Relaxed structures: Fm-3m K2PtCl6(100) on Fm-3m Tl2PtCl6(100)

1 cell of K2PtCl6(100) on 1 of Tl2PtCl6(100), with [011] along [011]; the film is strained by +0.4% and +0.4% in the plane and +0.0% along its normal. The learned potential PET-MAD placed the film on the substrate, for up to three pairs of terminations. DFT then relaxed up to 6 Å on each side of the interface, with the rest of the substrate held and the rest of the film rigid, and the same atoms of each slab alone.

The interface (48 Cl, 8 K, 8 Pt and 8 Tl atoms), relaxed in r2SCAN+rVV10:
72
Lattice="6.8572 0 0 0 6.8572 0 0 0 51.84" pbc="T T F"
Cl 3.421 3.421 6.535
Tl 3.414 6.856 6.862
Cl 1.784 1.765 8.897
Cl 5.074 1.772 8.884
Pt 3.425 3.422 8.871
Cl 1.772 5.069 8.892
Cl 5.062 5.084 8.888
Cl 3.431 3.424 11.211
Tl 0.006 3.426 11.316
Tl 3.431 6.853 11.384
Cl 6.855 6.856 11.461
Pt 0 0 13.797
Cl 1.646 1.646 13.797
Cl 5.212 1.646 13.797
Cl 1.646 5.212 13.797
Cl 5.212 5.212 13.797
Cl 0 0 16.124
Tl 3.429 0 16.221
Tl 0 3.429 16.221
Cl 3.429 3.429 16.319
Cl 1.783 1.783 18.646
Cl 5.074 1.783 18.646
Pt 3.429 3.429 18.646
Cl 1.783 5.074 18.646
Cl 5.074 5.074 18.646
Cl 3.429 3.428 20.974
Tl 3.433 0 21.088
Tl 0.004 3.429 21.09
Cl 0.004 0.002 21.207
Pt 0.003 0.001 23.535
Cl 1.65 1.647 23.54
Cl 5.205 1.637 23.541
Cl 1.66 5.222 23.539
Cl 5.216 5.21 23.539
Cl 0.004 6.856 25.862
Tl 0.005 3.428 25.958
K 3.431 6.855 25.972
Cl 3.433 3.433 26.073
Cl 1.827 1.745 28.404
Cl 5.11 1.814 28.404
Pt 3.434 3.43 28.4
Cl 1.758 5.046 28.41
Cl 5.041 5.115 28.405
Cl 3.436 3.427 30.727
K 0.004 3.427 30.81
K 3.433 6.856 30.816
Cl 0.001 0.001 30.903
Pt 0.006 0.001 33.227
Cl 5.159 1.591 33.232
Cl 1.596 1.707 33.221
Cl 5.272 5.155 33.23
Cl 1.71 5.266 33.225
Cl 0.011 0.001 35.554
K 3.434 0 35.64
K 0.006 3.429 35.645
Cl 3.431 3.429 35.73
Cl 1.843 1.727 38.06
Cl 5.138 1.837 38.055
Pt 3.435 3.43 38.057
Cl 1.73 5.02 38.062
Cl 5.024 5.135 38.051
K -0.001 3.429 40.426
Cl 3.438 3.427 40.389
K 3.431 0.001 40.515
Cl 6.849 0.01 40.603
Pt 0.003 0.004 42.928
Cl 5.186 1.63 42.915
Cl 1.643 1.664 42.88
Cl 1.674 5.233 42.885
Cl 5.224 5.199 42.896
K 0.028 3.434 44.815
Cl 0.014 0 45.28

The strained slab of Fm-3m K2PtCl6(100) alone (24 Cl, 8 K and 4 Pt atoms), relaxed in r2SCAN+rVV10:
36
Lattice="6.8572 0 0 0 6.8572 0 0 0 33.6" pbc="T T F"
Cl 3.4 3.427 7.183
K 3.414 6.856 7.643
Cl 5.088 1.785 9.54
Pt 3.435 3.427 9.524
Cl 5.081 5.076 9.544
Cl 1.79 1.777 9.584
Cl 1.784 5.072 9.584
Cl 3.466 3.427 11.85
K 0.009 3.429 11.922
K 3.441 -0.001 12.007
Cl 6.856 0.001 12.062
Pt 0.008 0.002 14.388
Cl 5.161 1.592 14.393
Cl 1.598 1.707 14.382
Cl 5.274 5.156 14.391
Cl 1.711 5.266 14.385
Cl 0.012 0.002 16.715
K 3.436 0.001 16.8
K 0.008 3.43 16.805
Cl 3.433 3.429 16.891
Cl 1.845 1.727 19.221
Cl 5.14 1.838 19.215
Pt 3.436 3.431 19.218
Cl 1.732 5.021 19.223
Cl 5.026 5.136 19.212
K 0.001 3.43 21.587
Cl 3.44 3.428 21.55
K 3.433 0.001 21.676
Cl 6.85 0.011 21.764
Cl 1.645 1.664 24.041
Cl 1.676 5.234 24.046
Pt 0.005 0.005 24.089
Cl 5.188 1.63 24.075
Cl 5.226 5.199 24.056
K 0.03 3.434 25.976
Cl 0.015 0.001 26.441
